Relaxed structures from a DFT study of an O vacancy near the interface of amorphous Al2O3 on bixbyite In2O3(001)

They can include metastable forms and reference structures, such as a clean host or a free molecule. Learned potentials proposed many of the starting structures, and made any amorphous part.

A reaction's end (Al44H2In48O137), relaxed in r2SCAN:
231
Lattice="10.1571 0 0 0 10.1571 0 0 0 26.5713" pbc="T T T"
O 6.558 4.036 0.11
O 1.941 4.537 0.194
O 3.857 9.429 0.315
In 2.639 7.729 0.914
In 0.078 4.955 1.016
In 7.867 2.682 1.135
In 7.575 7.722 1.133
In 0.194 9.798 1.065
In 5.256 0.539 1.243
In 2.701 2.807 1.174
In 5.282 5.401 1.167
O 9.299 1.218 2.088
O 1.179 6.415 2.117
O 6.292 9.076 2.125
O 4.196 4.005 2.216
O 3.98 6.766 2.294
O 1.71 9.133 2.4
O 3.644 1.325 2.522
O 8.759 4.127 2.469
O 6.751 6.292 2.489
O 9.058 8.628 2.456
O 6.492 1.712 2.618
O 1.375 3.613 2.641
In 7.817 0.099 3.313
In 2.65 5.22 3.287
In 0.48 7.737 3.634
In 5.509 7.716 3.64
In 4.909 2.658 3.742
In 9.989 2.657 3.658
In 2.666 0.13 3.963
In 7.788 5.204 4.027
O 4.012 8.699 4.733
O 1.359 1.685 4.816
O 6.45 3.649 4.811
O 9.111 6.783 4.783
O 6.798 9.157 4.839
O 8.755 1.243 4.855
O 3.658 4.118 4.892
O 1.736 6.332 4.859
O 9.218 4.009 5.24
O 6.331 6.413 5.218
O 1.263 9.087 5.195
O 4.11 1.305 5.26
In 0.172 0.476 6.205
In 2.704 2.677 6.208
In 7.797 2.67 6.207
In 5.238 4.868 6.217
In 0.172 5.557 6.198
In 2.69 7.752 6.19
In 7.772 7.753 6.19
In 5.249 9.94 6.185
O 6.365 1.33 7.168
O 1.285 4.022 7.194
O 4.121 6.414 7.164
O 9.208 9.094 7.163
O 6.827 4.099 7.542
O 8.761 6.34 7.536
O 3.671 9.175 7.528
O 1.746 1.25 7.57
O 9.143 1.708 7.631
O 1.363 6.793 7.627
O 6.441 8.727 7.611
O 4.053 3.632 7.657
In 7.789 0.138 8.391
In 2.706 5.213 8.403
In 4.898 7.761 8.722
In 9.993 7.768 8.739
In 0.536 2.67 8.753
In 5.611 2.667 8.754
In 2.729 0.141 9.09
In 7.814 5.215 9.067
O 6.461 6.797 9.813
O 6.844 1.25 9.94
O 4.065 1.7 9.907
O 9.162 3.64 9.868
O 3.666 6.354 9.912
O 1.377 8.735 9.887
O 8.785 9.198 9.93
O 1.759 4.095 9.978
O 1.302 1.334 10.344
O 6.422 4.021 10.283
O 9.246 6.407 10.307
O 4.15 9.12 10.313
In 5.277 5.546 11.204
In 7.803 7.767 11.243
In 5.252 0.504 11.321
In 2.727 2.642 11.335
In 7.851 2.688 11.28
In 0.187 4.852 11.294
In 2.724 7.794 11.279
In 0.192 9.975 11.318
O 4.186 3.995 12.164
O 6.382 9.102 12.242
O 1.262 6.417 12.322
O 9.274 1.365 12.389
O 6.885 6.296 12.546
O 6.49 1.794 12.626
O 4.07 6.774 12.58
O 8.827 4.091 12.668
O 9.151 8.756 12.656
O 1.765 9.174 12.694
O 3.697 1.278 12.807
O 1.413 3.624 12.755
In 7.763 0.14 13.412
In 2.753 5.256 13.365
In 4.952 2.752 13.83
In 5.625 7.586 13.764
In 0.483 7.73 13.826
In 10.081 2.732 13.979
In 7.952 5.298 14.165
In 2.714 0 14.323
O 3.828 4.289 14.833
O 8.91 7.063 14.844
O 4.301 8.749 14.819
O 6.907 9.064 14.993
O 6.713 3.602 15.068
O 8.75 1.176 15.182
O 5.843 1.273 15.154
O 1.21 1.523 15.248
O 6.221 6.168 15.229
O 2.088 6.378 15.203
O 9.37 4.185 15.4
O 1.13 8.962 15.455
Al 5.321 9.867 15.724
H 3.587 0.595 15.794
Al 7.292 2.052 15.758
Al 8.024 8.115 15.962
Al 0.066 0.241 16.142
Al 6.04 4.779 16.251
Al 3.078 5.065 16.284
O 1.594 4.065 16.526
Al 1.667 7.407 16.662
Al 0.011 4.861 16.821
H 3.499 2.149 16.947
Al 1.848 2.324 16.918
O 9.133 9.144 16.915
O 4.628 4.314 17.178
O 0.101 6.601 17.237
O 7.487 4.893 17.378
O 7.076 7.637 17.355
O 5.627 9.902 17.448
O 7.285 2.107 17.518
O 0.613 1.171 17.612
O 2.937 6.329 17.587
O 1.402 8.629 17.998
O 9.714 4.041 18.442
Al 7.501 6.321 18.404
Al 9.812 8.201 18.365
Al 4.009 3.227 18.48
Al 7.962 3.484 18.45
Al 5.844 8.379 18.51
Al 6.426 0.871 18.653
O 2.244 2.954 18.69
O 4.142 8.208 18.975
O 4.915 1.843 19.333
Al 3.645 6.417 19.309
O 5.992 6.559 19.251
Al 2.547 8.809 19.304
Al 0.683 0.791 19.351
O 8.781 7.012 19.452
Al 0.959 3.692 19.61
O 6.753 9.457 19.567
O 9.678 9.585 19.642
O 6.84 3.963 19.69
O 4.124 4.603 19.672
O 2.381 0.33 19.793
O 7.613 1.496 19.972
O 2.093 7.313 20.12
O 0.169 2.234 20.279
Al 5.838 5.316 20.569
O 1.754 4.807 20.724
Al 8.14 9.923 20.65
Al 3.889 1.063 20.76
Al 6.441 2.606 20.887
O 4.306 6.373 21.172
Al 8.437 6.867 21.25
O 3.041 2.465 21.541
Al 3.569 4.262 21.489
Al 1.476 6.405 21.485
O 5.507 1.25 21.715
Al 9.271 2.323 21.733
O 7.196 5.745 21.68
O 5.386 3.965 21.759
O 7.788 8.448 21.79
O 3.694 9.509 21.758
O 9.929 6.223 21.983
O 9.068 0.58 22.059
O 7.731 3.026 22.065
Al 3.968 7.754 22.208
O 0.191 3.43 22.636
O 2.324 7.347 22.764
O 1.421 0.95 22.931
Al 1.887 2.828 22.952
Al 6.852 4.274 23.054
O 2.814 4.47 23.119
Al 2.879 0.004 23.178
Al 10.101 0.061 23.401
Al 9.902 5.021 23.39
Al 6.88 8.337 23.356
Al 5.67 1.211 23.465
O 5.166 7.782 23.517
O 0.069 8.554 23.927
O 6.839 10.052 23.994
O 4.048 0.932 24.102
O 6.116 2.756 24.142
O 8.366 4.714 24.117
O 6.055 5.42 24.143
O 7.903 7.395 24.414
O 0.856 5.857 24.501
Al 1.714 7.663 24.502
O 2.47 9.316 24.617
O 1.698 2.994 24.72
O 9.449 1.031 24.791
Al 4.818 6.399 24.909
Al 2.409 4.788 25.031
Al 7.443 5.802 25.247
Al 7.877 0.352 25.387
O 3.115 6.796 25.356
Al 9.405 7.779 25.381
Al 0.439 2.183 25.618
Al 5.314 3.243 25.628
O 4.2 4.625 25.596
Al 3.195 0.438 25.735
O 6.028 6.768 26.276
O 0.85 8.047 26.294
O 8.573 9.145 26.308
O 4.217 1.97 26.424
O 6.898 1.196 26.512
O 8.775 6.336 26.504
O 1.56 1.091 26.565
O 9.566 3.198 26.554

A reaction's end (Al44H2In48O137), relaxed in r2SCAN:
231
Lattice="10.1571 0 0 0 10.1571 0 0 0 26.5713" pbc="T T T"
O 6.512 4.078 0.078
O 1.959 4.518 0.263
O 3.884 9.482 0.316
In 2.675 7.786 0.959
In 7.875 2.714 1.11
In 0.088 4.968 1.096
In 0.212 9.849 1.068
In 5.29 0.578 1.24
In 2.708 2.795 1.243
In 7.612 7.768 1.151
In 5.357 5.448 1.263
O 9.309 1.259 2.065
O 1.208 6.455 2.119
O 6.309 9.106 2.118
O 4.214 4.033 2.209
O 4.011 6.798 2.318
O 1.725 9.18 2.389
O 3.665 1.338 2.525
O 8.738 4.144 2.465
O 6.804 6.346 2.512
O 9.083 8.674 2.453
O 6.508 1.753 2.596
O 1.364 3.65 2.667
In 7.824 0.13 3.319
In 2.667 5.25 3.312
In 0.481 7.762 3.646
In 9.981 2.672 3.678
In 5.523 7.76 3.669
In 4.923 2.674 3.757
In 2.672 0.149 3.984
In 7.791 5.218 4.057
O 4.001 8.718 4.742
O 1.355 1.692 4.807
O 6.45 3.666 4.816
O 9.108 6.801 4.781
O 6.794 9.186 4.839
O 8.749 1.26 4.853
O 3.66 4.129 4.888
O 1.728 6.348 4.863
O 9.209 4.018 5.242
O 6.319 6.428 5.221
O 1.253 9.099 5.191
O 4.11 1.324 5.259
In 0.159 0.477 6.211
In 2.689 2.686 6.209
In 7.781 2.678 6.222
In 5.224 4.884 6.23
In 0.162 5.566 6.204
In 2.675 7.764 6.203
In 7.76 7.765 6.195
In 5.233 9.954 6.2
O 6.343 1.339 7.187
O 1.264 4.022 7.189
O 4.101 6.42 7.178
O 9.191 9.099 7.171
O 8.735 6.334 7.533
O 3.654 9.184 7.533
O 1.726 1.256 7.563
O 9.114 1.704 7.631
O 6.795 4.098 7.55
O 1.346 6.794 7.631
O 6.423 8.728 7.614
O 4.025 3.635 7.662
In 7.762 0.14 8.394
In 2.68 5.21 8.403
In 0.505 2.672 8.74
In 4.876 7.764 8.723
In 9.953 7.754 8.731
In 5.57 2.666 8.76
In 2.695 0.139 9.084
In 7.78 5.21 9.064
O 6.418 6.785 9.831
O 4.035 1.692 9.941
O 9.12 3.63 9.863
O 3.639 6.333 9.938
O 1.33 8.729 9.867
O 8.719 9.184 9.947
O 6.801 1.227 9.974
O 1.726 4.099 9.984
O 1.263 1.331 10.34
O 6.378 4.01 10.303
O 9.195 6.41 10.322
O 4.105 9.1 10.327
In 5.233 5.544 11.213
In 7.735 7.748 11.246
In 2.661 7.754 11.238
In 5.216 0.475 11.318
In 2.682 2.644 11.315
In 7.798 2.672 11.265
In 0.141 4.847 11.267
In 0.129 9.962 11.262
O 4.149 3.994 12.187
O 6.293 9.077 12.324
O 9.245 1.346 12.395
O 1.212 6.378 12.352
O 6.786 6.314 12.598
O 3.988 6.805 12.65
O 1.667 9.119 12.646
O 6.471 1.76 12.701
O 8.768 4.082 12.651
O 9.083 8.73 12.669
O 1.375 3.596 12.763
O 3.65 1.266 12.872
In 7.754 0.107 13.382
In 2.712 5.221 13.365
In 4.932 2.753 13.812
In 5.497 7.625 13.813
In 0.402 7.697 13.794
In 10.017 2.721 13.906
In 7.864 5.281 14.118
In 2.607 10.125 14.182
O 3.717 4.176 14.854
O 8.872 6.983 14.885
O 4.2 9.016 14.989
O 6.911 9.019 15.044
O 6.678 3.599 15.084
O 8.736 1.133 15.217
O 5.722 1.304 15.341
O 1.291 1.453 15.272
O 6.075 6.176 15.282
O 2.151 6.361 15.252
O 9.283 4.117 15.38
O 1.114 8.937 15.452
Al 7.271 2.052 15.768
Al 5.501 9.815 15.821
Al 8.023 8.041 16.006
Al 0.013 0.159 16.135
Al 6.02 4.762 16.277
Al 3.025 5.011 16.279
O 1.498 4.041 16.46
H 3.621 1.345 16.583
Al 1.668 7.355 16.682
Al 1.585 2.332 16.845
Al 10.078 4.864 16.75
O 9.135 9.075 16.952
O 4.61 4.122 17.138
H 3.385 0.946 17.177
O 0.076 6.576 17.223
O 7.476 4.882 17.408
O 7.074 7.599 17.406
O 7.295 2.065 17.539
O 0.53 1.123 17.612
O 5.616 9.836 17.552
O 2.84 6.179 17.657
O 1.448 8.558 18.043
O 9.731 3.951 18.344
O 2.392 2.836 18.439
Al 7.969 3.448 18.445
Al 9.853 8.145 18.403
Al 7.58 6.309 18.453
Al 4.146 3.248 18.582
Al 5.841 8.284 18.635
Al 6.479 0.82 18.7
O 4.122 8.036 19.02
Al 0.703 0.719 19.349
O 4.942 1.796 19.321
Al 1.045 3.646 19.413
Al 3.317 6.25 19.426
O 6.177 6.6 19.414
Al 2.578 8.749 19.391
O 8.89 6.957 19.485
O 6.765 9.434 19.641
O 9.703 9.542 19.648
O 6.874 3.928 19.713
O 4.241 4.589 19.684
O 2.425 0.314 19.757
O 7.683 1.479 20.002
O 0.283 2.229 20.209
O 1.839 4.937 20.256
O 2.066 7.359 20.317
Al 5.922 5.343 20.629
Al 8.192 9.861 20.689
Al 3.927 1.038 20.779
Al 6.5 2.596 20.93
O 4.274 6.295 21.227
Al 8.563 6.809 21.296
O 3.093 2.51 21.497
Al 3.698 4.266 21.455
Al 9.284 2.302 21.63
O 5.536 1.256 21.717
O 7.304 5.692 21.731
Al 1.646 6.2 21.675
O 5.445 3.965 21.797
O 7.879 8.395 21.812
O 3.719 9.527 21.752
O 9.149 0.567 22.023
O 10.04 6.138 22.031
O 7.767 2.984 22.099
Al 3.985 7.753 22.213
O 0.159 3.429 22.531
O 2.494 4.705 22.691
Al 1.837 2.883 22.834
O 1.476 0.995 22.908
O 2.392 7.39 22.87
Al 6.934 4.257 23.107
Al 2.916 0.019 23.194
Al -0.001 0.093 23.407
Al 9.945 4.982 23.441
Al 6.936 8.316 23.369
Al 5.727 1.209 23.477
O 5.212 7.784 23.493
O 0.096 8.587 23.939
O 6.905 10.053 23.971
O 4.098 0.948 24.093
O 6.157 2.761 24.144
O 6.115 5.434 24.147
O 8.415 4.683 24.18
O 7.946 7.38 24.434
O 1.682 3.16 24.601
O 0.863 5.886 24.564
Al 1.748 7.733 24.562
O 2.478 9.387 24.648
O 9.498 1.088 24.769
Al 4.827 6.376 24.903
Al 2.338 4.894 25.168
O 4.117 4.602 25.293
Al 7.466 5.798 25.294
Al 7.931 0.385 25.376
O 3.132 6.826 25.438
Al 9.437 7.791 25.399
Al 0.483 2.275 25.583
Al 5.277 3.287 25.579
Al 3.231 0.5 25.748
O 6.015 6.754 26.282
O 0.878 8.086 26.301
O 8.607 9.175 26.294
O 4.227 2.026 26.413
O 1.602 1.187 26.518
O 6.929 1.221 26.484
O 9.59 3.256 26.536
O 8.791 6.36 26.539

A reaction's end (Al44H2In48O137), relaxed in r2SCAN:
231
Lattice="10.1571 0 0 0 10.1571 0 0 0 26.5713" pbc="T T T"
O 6.47 4.036 0.12
O 1.935 4.516 0.246
O 3.861 9.477 0.338
In 2.662 7.767 0.939
In 7.857 2.698 1.113
In 0.068 4.967 1.064
In 7.585 7.758 1.138
In 0.198 9.83 1.056
In 5.274 0.572 1.243
In 2.69 2.795 1.223
In 5.329 5.438 1.25
O 9.303 1.24 2.086
O 1.19 6.434 2.131
O 6.295 9.097 2.134
O 4.191 4.032 2.224
O 3.994 6.793 2.33
O 1.71 9.167 2.403
O 3.652 1.34 2.539
O 8.735 4.131 2.476
O 6.785 6.332 2.52
O 9.065 8.655 2.464
O 6.497 1.737 2.621
O 1.363 3.633 2.675
In 7.82 0.118 3.319
In 2.652 5.24 3.309
In 0.479 7.757 3.643
In 9.978 2.662 3.673
In 5.521 7.748 3.667
In 4.914 2.674 3.757
In 2.669 0.142 3.982
In 7.794 5.214 4.055
O 1.356 1.691 4.827
O 6.452 3.659 4.828
O 9.116 6.793 4.798
O 4.009 8.713 4.75
O 8.752 1.253 4.866
O 3.661 4.128 4.902
O 1.733 6.346 4.876
O 6.801 9.174 4.852
O 6.332 6.422 5.235
O 1.26 9.096 5.204
O 4.112 1.318 5.271
O 9.217 4.016 5.255
In 0.17 0.48 6.221
In 2.7 2.684 6.219
In 7.796 2.676 6.231
In 5.239 4.874 6.236
In 0.173 5.564 6.218
In 2.684 7.762 6.211
In 7.773 7.759 6.205
In 5.244 9.949 6.203
O 6.364 1.334 7.184
O 1.281 4.022 7.209
O 4.115 6.417 7.176
O 9.208 9.095 7.175
O 3.667 9.182 7.534
O 1.745 1.255 7.581
O 9.141 1.705 7.645
O 6.824 4.102 7.565
O 8.753 6.337 7.555
O 1.359 6.79 7.647
O 6.438 8.726 7.619
O 4.052 3.633 7.663
In 7.787 0.132 8.404
In 2.705 5.206 8.417
In 4.903 7.751 8.73
In 0.537 2.663 8.774
In 5.603 2.668 8.772
In 9.973 7.757 8.76
In 2.727 0.151 9.103
In 7.81 5.213 9.1
O 6.459 6.793 9.842
O 4.065 1.71 9.928
O 9.16 3.639 9.874
O 3.676 6.332 9.927
O 1.364 8.741 9.87
O 8.754 9.174 9.946
O 6.836 1.238 9.95
O 1.774 4.074 9.992
O 6.402 4.014 10.312
O 9.239 6.401 10.345
O 4.145 9.103 10.286
O 1.301 1.333 10.369
In 5.268 5.555 11.248
In 5.254 0.452 11.316
In 7.834 2.674 11.282
In 0.224 4.85 11.303
In 7.779 7.746 11.304
In 2.707 7.778 11.251
In 0.167 9.957 11.308
In 2.741 2.646 11.375
O 4.174 4.038 12.268
O 1.331 6.381 12.3
O 6.348 9.069 12.304
O 9.248 1.347 12.364
O 6.472 1.761 12.641
O 8.855 4.065 12.637
O 6.824 6.273 12.6
O 4.058 6.867 12.604
O 3.68 1.141 12.727
O 9.142 8.751 12.671
O 1.73 9.134 12.665
O 1.457 3.644 12.811
In 7.756 0.116 13.442
In 2.833 5.279 13.476
In 0.523 7.685 13.807
In 4.937 2.627 13.859
In 10.084 2.68 13.921
In 5.534 7.571 13.885
In 7.993 5.258 14.124
In 2.653 0.013 14.257
H 3.477 3.009 14.743
O 9.017 6.97 14.772
O 4.27 9.04 14.947
O 6.636 3.683 15.003
O 6.931 8.998 15.011
O 1.19 1.378 15.093
O 4.304 5.424 15.068
O 8.732 1.169 15.163
O 5.924 1.269 15.25
O 1.865 6.314 15.195
O 9.292 4.02 15.41
O 6.608 6.419 15.364
O 1.192 8.93 15.47
Al 7.341 2.176 15.759
Al 5.553 9.85 15.825
Al 7.937 7.836 15.919
Al -0.001 0.139 16.091
Al 5.836 4.931 16.066
O 1.659 3.943 16.34
Al 3.09 5.083 16.335
H 3.292 1.323 16.56
Al 0.065 4.795 16.698
Al 1.561 7.371 16.665
Al 1.893 2.159 16.753
O 9.117 8.999 16.812
O 4.55 4.075 17.067
O 0.025 6.519 17.202
O 7.336 4.915 17.366
O 0.591 1.109 17.511
O 7.321 2.1 17.534
O 7.098 7.688 17.485
O 5.629 9.88 17.55
O 2.788 6.24 17.643
O 1.351 8.535 18.057
O 9.736 3.978 18.295
Al 9.741 8.148 18.345
Al 7.941 3.547 18.369
Al 7.509 6.302 18.44
O 2.369 2.851 18.482
Al 4.112 3.227 18.532
Al 5.826 8.331 18.648
Al 6.48 0.857 18.695
O 4.092 8.066 18.996
Al 0.674 0.721 19.255
O 4.959 1.836 19.349
Al 1.023 3.623 19.389
Al 3.37 6.299 19.403
O 6.122 6.62 19.428
Al 2.52 8.745 19.355
O 8.84 6.939 19.478
O 4.229 4.604 19.629
O 9.62 9.57 19.574
O 6.904 3.953 19.721
O 6.694 9.475 19.686
O 2.379 0.296 19.766
O 7.67 1.479 20.039
O 0.233 2.208 20.16
O 1.831 4.87 20.326
O 2.069 7.337 20.303
Al 5.889 5.33 20.615
Al 8.158 9.866 20.678
Al 3.888 1.035 20.758
Al 6.445 2.595 20.903
O 4.241 6.289 21.216
Al 8.524 6.794 21.273
Al 3.614 4.263 21.399
O 3.048 2.494 21.499
Al 9.209 2.286 21.555
Al 1.617 6.19 21.649
O 5.488 1.255 21.724
O 5.386 3.962 21.772
O 7.256 5.696 21.753
O 7.859 8.385 21.809
O 3.696 9.518 21.767
O 9.122 0.556 22.02
O 10.01 6.133 22.02
O 7.71 2.97 22.103
Al 3.95 7.746 22.198
O 0.109 3.4 22.502
O 2.476 4.687 22.742
Al 1.79 2.866 22.814
O 1.452 0.983 22.938
O 2.361 7.372 22.866
Al 6.896 4.253 23.086
Al 2.898 0.018 23.198
Al 6.907 8.305 23.348
Al 10.123 0.091 23.394
Al 9.919 4.962 23.409
Al 5.698 1.207 23.466
O 5.182 7.756 23.492
O 0.079 8.587 23.953
O 6.867 10.038 23.977
O 4.078 0.939 24.117
O 6.131 2.748 24.159
O 8.394 4.678 24.173
O 6.087 5.407 24.172
O 7.916 7.385 24.439
Al 1.727 7.723 24.544
O 1.631 3.144 24.597
O 0.819 5.884 24.568
O 2.469 9.369 24.655
O 9.464 1.063 24.783
Al 4.801 6.377 24.893
Al 2.304 4.865 25.119
O 4.088 4.601 25.325
Al 7.458 5.801 25.265
Al 7.899 0.359 25.372
O 3.11 6.83 25.445
Al 9.422 7.778 25.388
Al 0.447 2.252 25.575
Al 5.25 3.285 25.578
Al 3.214 0.483 25.746
O 5.998 6.749 26.291
O 0.854 8.082 26.323
O 8.586 9.155 26.306
O 4.208 2.015 26.431
O 1.577 1.176 26.529
O 6.923 1.183 26.517
O 8.769 6.345 26.541
O 9.569 3.231 26.554

A reaction's end (Al44H2In48O137), relaxed in r2SCAN:
231
Lattice="10.1571 0 0 0 10.1571 0 0 0 26.5713" pbc="T T T"
O 6.511 4.077 0.078
O 1.959 4.518 0.264
O 3.884 9.482 0.316
In 2.675 7.786 0.959
In 7.875 2.713 1.11
In 0.088 4.968 1.096
In 0.212 9.848 1.068
In 5.29 0.577 1.24
In 2.708 2.795 1.243
In 7.612 7.768 1.151
In 5.357 5.447 1.263
O 9.309 1.258 2.065
O 1.208 6.455 2.119
O 6.309 9.106 2.118
O 4.214 4.032 2.209
O 4.011 6.798 2.318
O 1.725 9.179 2.39
O 3.665 1.338 2.525
O 8.738 4.143 2.465
O 6.804 6.346 2.512
O 9.083 8.673 2.453
O 6.508 1.752 2.596
O 1.364 3.65 2.667
In 7.824 0.13 3.319
In 2.667 5.25 3.312
In 0.481 7.762 3.646
In 9.981 2.672 3.678
In 5.523 7.76 3.669
In 4.923 2.674 3.757
In 2.672 0.149 3.984
In 7.791 5.219 4.057
O 4.001 8.718 4.742
O 1.355 1.692 4.808
O 6.45 3.667 4.816
O 9.108 6.802 4.781
O 6.794 9.186 4.839
O 8.749 1.26 4.853
O 3.66 4.129 4.888
O 1.729 6.349 4.863
O 9.209 4.018 5.242
O 6.319 6.428 5.221
O 1.253 9.099 5.191
O 4.11 1.325 5.259
In 0.159 0.477 6.211
In 2.689 2.687 6.209
In 7.781 2.679 6.222
In 5.224 4.884 6.23
In 0.162 5.567 6.204
In 2.675 7.764 6.203
In 7.76 7.765 6.195
In 5.234 9.954 6.2
O 6.343 1.34 7.187
O 1.264 4.023 7.189
O 4.101 6.421 7.178
O 9.191 9.099 7.171
O 8.735 6.335 7.534
O 3.654 9.185 7.533
O 1.726 1.257 7.563
O 9.114 1.705 7.631
O 6.795 4.099 7.55
O 1.346 6.794 7.631
O 6.423 8.728 7.614
O 4.025 3.635 7.662
In 7.761 0.141 8.394
In 2.68 5.211 8.403
In 0.505 2.673 8.74
In 4.876 7.765 8.723
In 9.953 7.755 8.731
In 5.57 2.667 8.76
In 2.695 0.14 9.084
In 7.779 5.211 9.064
O 6.418 6.786 9.831
O 4.035 1.693 9.941
O 9.12 3.631 9.863
O 3.638 6.334 9.938
O 1.33 8.73 9.867
O 8.719 9.184 9.947
O 6.801 1.228 9.974
O 1.726 4.1 9.984
O 1.263 1.332 10.34
O 6.378 4.011 10.303
O 9.195 6.41 10.322
O 4.105 9.101 10.326
In 5.232 5.545 11.212
In 7.735 7.748 11.246
In 2.661 7.755 11.238
In 5.215 0.476 11.318
In 2.682 2.645 11.315
In 7.798 2.673 11.265
In 0.141 4.848 11.267
In 0.129 9.963 11.262
O 4.149 3.994 12.187
O 6.292 9.078 12.324
O 9.245 1.347 12.394
O 1.212 6.379 12.351
O 6.786 6.315 12.598
O 3.987 6.806 12.65
O 1.667 9.12 12.646
O 6.471 1.761 12.701
O 8.768 4.083 12.651
O 9.084 8.731 12.669
O 1.374 3.597 12.764
O 3.65 1.267 12.871
In 7.754 0.108 13.381
In 2.712 5.222 13.364
In 4.932 2.754 13.812
In 5.497 7.625 13.814
In 0.402 7.697 13.794
In 10.016 2.722 13.906
In 7.863 5.281 14.118
In 2.607 10.126 14.183
O 3.718 4.178 14.854
O 8.872 6.984 14.885
O 4.2 9.016 14.989
O 6.911 9.02 15.044
O 6.678 3.599 15.083
O 8.736 1.134 15.217
O 5.721 1.304 15.342
O 1.292 1.453 15.272
O 6.075 6.177 15.282
O 2.151 6.362 15.251
O 9.283 4.118 15.38
O 1.114 8.937 15.451
Al 7.271 2.052 15.768
Al 5.5 9.816 15.821
Al 8.023 8.041 16.006
Al 0.013 0.16 16.135
Al 6.02 4.762 16.276
Al 3.025 5.011 16.279
O 1.498 4.042 16.459
H 3.621 1.34 16.588
Al 10.078 4.864 16.75
Al 1.668 7.356 16.681
Al 1.585 2.333 16.845
O 9.135 9.075 16.952
O 4.61 4.122 17.138
H 3.377 0.935 17.175
O 0.076 6.576 17.223
O 7.476 4.882 17.408
O 7.074 7.599 17.406
O 7.295 2.065 17.539
O 0.529 1.124 17.612
O 5.617 9.836 17.552
O 2.84 6.179 17.657
O 1.448 8.558 18.043
O 9.731 3.951 18.344
O 2.392 2.837 18.438
Al 7.969 3.448 18.445
Al 9.853 8.145 18.403
Al 7.58 6.309 18.453
Al 4.146 3.247 18.582
Al 5.842 8.284 18.635
Al 6.479 0.82 18.7
O 4.122 8.036 19.02
Al 0.703 0.719 19.349
O 4.942 1.796 19.321
Al 1.045 3.646 19.412
Al 3.316 6.249 19.425
O 6.178 6.6 19.414
Al 2.579 8.749 19.391
O 8.89 6.957 19.485
O 6.765 9.434 19.641
O 9.703 9.542 19.648
O 6.874 3.928 19.713
O 4.24 4.588 19.684
O 2.425 0.314 19.757
O 7.683 1.479 20.002
O 0.283 2.229 20.209
O 1.838 4.938 20.255
O 2.066 7.36 20.318
Al 5.922 5.343 20.629
Al 8.192 9.86 20.689
Al 3.928 1.038 20.779
Al 6.5 2.596 20.929
O 4.275 6.294 21.227
Al 8.563 6.809 21.296
O 3.093 2.51 21.497
Al 3.699 4.266 21.456
Al 9.284 2.302 21.63
O 5.536 1.256 21.717
O 7.305 5.692 21.731
Al 1.646 6.2 21.675
O 5.446 3.965 21.797
O 7.88 8.395 21.812
O 3.719 9.526 21.752
O 9.149 0.567 22.023
O 10.041 6.138 22.031
O 7.767 2.984 22.099
Al 3.985 7.752 22.213
O 0.159 3.429 22.531
O 2.494 4.705 22.69
Al 1.837 2.883 22.833
O 1.476 0.995 22.908
O 2.392 7.39 22.87
Al 6.934 4.257 23.107
Al 2.916 0.019 23.194
Al 0 0.092 23.407
Al 9.945 4.982 23.441
Al 6.936 8.316 23.369
Al 5.727 1.208 23.477
O 5.212 7.784 23.493
O 0.096 8.587 23.939
O 6.905 10.053 23.971
O 4.099 0.948 24.093
O 6.157 2.76 24.144
O 6.115 5.434 24.147
O 8.416 4.683 24.18
O 7.946 7.379 24.434
O 1.682 3.16 24.601
O 0.863 5.886 24.564
Al 1.748 7.733 24.562
O 2.479 9.387 24.648
O 9.498 1.088 24.769
Al 4.827 6.376 24.903
Al 2.338 4.894 25.168
O 4.117 4.602 25.293
Al 7.467 5.798 25.294
Al 7.931 0.384 25.376
O 3.132 6.825 25.438
Al 9.437 7.79 25.399
Al 0.483 2.275 25.583
Al 5.277 3.287 25.579
Al 3.231 0.5 25.748
O 6.016 6.753 26.282
O 0.879 8.086 26.301
O 8.608 9.174 26.294
O 4.227 2.025 26.413
O 1.602 1.187 26.518
O 6.93 1.22 26.484
O 9.589 3.255 26.536
O 8.791 6.36 26.539
